Relaxed structures: R-3m PtCoO2(0001) on Cmcm ZrGe2(021)

9 cells of PtCoO2(0001) on 2 of ZrGe2(021), with [41-50] along [100]; the film is strained by +3.8% and +0.4% in the plane and −0.6% along its normal. The learned potential PET-MAD placed the film on the substrate, for up to three pairs of terminations. DFT then relaxed up to 6 Å on each side of the interface, with the rest of the substrate held and the rest of the film rigid, and the same atoms of each slab alone.

The interface (18 Co, 32 Ge, 36 O, 18 Pt and 16 Zr atoms), relaxed in r2SCAN+rVV10:
120
Lattice="-7.62 0 0 1.905 -8.4493 0 0 0 38.4" pbc="T T F"
Ge -3.809 -3.385 7.313
Ge 0.001 -3.385 7.313
Ge -3.806 -7.29 7.63
Ge 0.004 -7.29 7.63
Zr -5.715 -1.574 8.456
Zr -1.905 -1.574 8.456
Zr -5.717 -5.183 8.635
Zr -1.907 -5.183 8.635
Ge -5.711 -8.003 9.212
Ge -1.901 -8.003 9.212
Ge -3.811 -3.15 9.786
Ge -0.001 -3.15 9.786
Ge -3.812 -5.571 10.602
Ge -0.002 -5.571 10.602
Ge -5.715 -0.462 11.061
Ge -1.905 -0.462 11.061
Zr -5.716 -3.252 11.811
Zr -1.906 -3.252 11.811
Zr -5.717 -6.968 12.049
Zr -1.907 -6.968 12.049
Ge -3.81 -1.297 12.737
Ge 0 -1.297 12.737
Ge -3.81 -4.735 13.128
Ge 0 -4.735 13.128
Ge -3.81 -7.138 14.034
Ge 0 -7.138 14.034
Ge -5.715 -2.126 14.426
Ge -1.905 -2.126 14.426
Zr -1.889 -4.9 15.147
Zr -5.693 -4.917 15.152
Zr -3.803 -0.162 15.402
Zr -0.01 -0.145 15.406
Ge -3.804 -2.953 16.113
Ge 0.038 -2.938 16.091
Ge -3.781 -6.404 16.526
Ge 0.046 -6.382 16.519
Ge -5.697 -0.393 17.41
Ge -1.908 -0.342 17.442
Ge -5.681 -3.801 17.815
Ge -1.861 -3.753 17.753
Zr -1.818 -6.529 18.479
Zr -5.677 -6.577 18.584
Zr -0.009 -1.824 18.835
Zr -3.794 -1.877 18.875
Ge -3.674 -4.675 19.374
Ge 0.027 -4.542 19.478
Ge -3.619 -8.15 19.79
Ge 0.078 -8.18 19.923
Pt -2.209 -1.777 21.218
Pt -7.526 -0.129 21.249
Pt -4.098 -6.311 21.273
Pt 0.945 -5.761 21.302
Pt -1.713 -4.813 21.257
Pt 0.365 -2.98 21.314
Pt -1.595 -7.473 21.351
Pt -4.235 -3.673 21.395
Pt -5.025 -1.25 21.404
O -1.092 -7.554 23.433
O -3.831 -6.602 23.421
O 1.035 -5.699 23.429
O -1.701 -4.736 23.428
O 0.422 -2.861 23.444
O -2.318 -1.935 23.425
O -0.183 -0.062 23.412
O -4.449 -3.788 23.468
O -5.08 -1.029 23.486
Co -2.69 -7.862 24.383
Co -5.445 -6.928 24.367
Co -0.581 -5.985 24.372
Co -3.327 -5.043 24.38
Co -6.084 -4.11 24.376
Co -1.208 -3.167 24.372
Co -3.948 -2.233 24.406
Co -6.711 -1.296 24.393
Co -1.841 -0.357 24.356
O -4.32 -8.16 25.322
O 0.546 -7.232 25.313
O -2.208 -6.285 25.319
O -4.96 -5.351 25.321
O -0.086 -4.413 25.32
O -2.824 -3.476 25.327
O -5.588 -2.542 25.335
O -0.726 -1.587 25.319
O -3.458 -0.643 25.325
Pt -4.317 -8.169 27.326
Pt 0.552 -7.231 27.326
Pt -2.2 -6.292 27.326
Pt -4.952 -5.353 27.326
Pt -0.083 -4.414 27.326
Pt -2.835 -3.475 27.326
Pt -5.586 -2.537 27.326
Pt -0.718 -1.598 27.326
Pt -3.47 -0.659 27.326
O -4.316 -8.174 29.296
O 0.552 -7.235 29.296
O -2.2 -6.297 29.296
O -4.951 -5.358 29.296
O -0.083 -4.419 29.296
O -2.835 -3.48 29.296
O -5.586 -2.541 29.296
O -0.718 -1.603 29.296
O -3.47 -0.664 29.296
Co -1.077 -7.534 30.271
Co -3.829 -6.596 30.271
Co 1.04 -5.657 30.271
Co -1.712 -4.718 30.271
Co -4.464 -3.779 30.271
Co 0.405 -2.84 30.271
Co -2.347 -1.901 30.271
Co -5.099 -0.963 30.271
Co -0.23 -0.024 30.271
O -2.702 -7.841 31.118
O -5.454 -6.902 31.118
O -0.586 -5.963 31.118
O -3.337 -5.024 31.118
O -6.089 -4.086 31.118
O -1.22 -3.147 31.118
O -3.972 -2.208 31.118
O -6.724 -1.269 31.118
O -1.855 -0.33 31.118

The strained slab of R-3m PtCoO2(0001) alone (18 Co, 36 O and 18 Pt atoms), relaxed in r2SCAN+rVV10:
72
Lattice="-7.62 0 0 1.905 -8.4493 0 0 0 23.04" pbc="T T F"
Pt 1.75 -8.414 6.675
Pt -1.001 -7.476 6.675
Pt -3.754 -6.535 6.675
Pt 1.114 -5.596 6.675
Pt -1.637 -4.658 6.675
Pt -4.389 -3.72 6.675
Pt 0.479 -2.781 6.675
Pt -2.272 -1.841 6.675
Pt -5.024 -0.903 6.675
O 1.768 -8.434 8.696
O -0.984 -7.495 8.695
O -3.735 -6.557 8.696
O 1.133 -5.618 8.696
O -1.619 -4.679 8.695
O -4.37 -3.74 8.696
O 0.498 -2.801 8.695
O -2.254 -1.863 8.696
O -5.006 -0.924 8.695
Co -2.611 -7.797 9.637
Co -5.363 -6.859 9.637
Co -0.494 -5.92 9.637
Co -3.246 -4.981 9.637
Co -5.998 -4.042 9.637
Co -1.129 -3.103 9.637
Co -3.881 -2.164 9.637
Co -6.633 -1.226 9.637
Co -1.764 -0.287 9.637
O -4.24 -8.099 10.586
O 0.628 -7.16 10.586
O -2.124 -6.222 10.586
O -4.875 -5.283 10.586
O -0.007 -4.344 10.586
O -2.759 -3.405 10.586
O -5.51 -2.466 10.586
O -0.642 -1.527 10.586
O -3.394 -0.589 10.586
Pt -4.239 -8.103 12.592
Pt 0.63 -7.164 12.592
Pt -2.122 -6.226 12.592
Pt -4.874 -5.287 12.592
Pt -0.005 -4.348 12.592
Pt -2.757 -3.409 12.592
Pt -5.509 -2.47 12.592
Pt -0.64 -1.532 12.592
Pt -3.392 -0.593 12.592
O -4.239 -8.108 14.563
O 0.63 -7.169 14.563
O -2.122 -6.23 14.563
O -4.874 -5.292 14.563
O -0.005 -4.353 14.563
O -2.757 -3.414 14.563
O -5.509 -2.475 14.563
O -0.64 -1.536 14.563
O -3.392 -0.598 14.563
Co 1.752 -8.407 15.537
Co -0.999 -7.468 15.537
Co -3.751 -6.529 15.537
Co 1.117 -5.59 15.537
Co -1.634 -4.652 15.537
Co -4.386 -3.713 15.537
Co 0.482 -2.774 15.537
Co -2.269 -1.835 15.537
Co -5.021 -0.896 15.537
O -2.625 -7.775 16.385
O -5.376 -6.836 16.385
O -0.508 -5.897 16.385
O -3.26 -4.958 16.385
O -6.011 -4.019 16.385
O -1.143 -3.081 16.385
O -3.894 -2.142 16.385
O -6.646 -1.203 16.385
O -1.778 -0.264 16.385
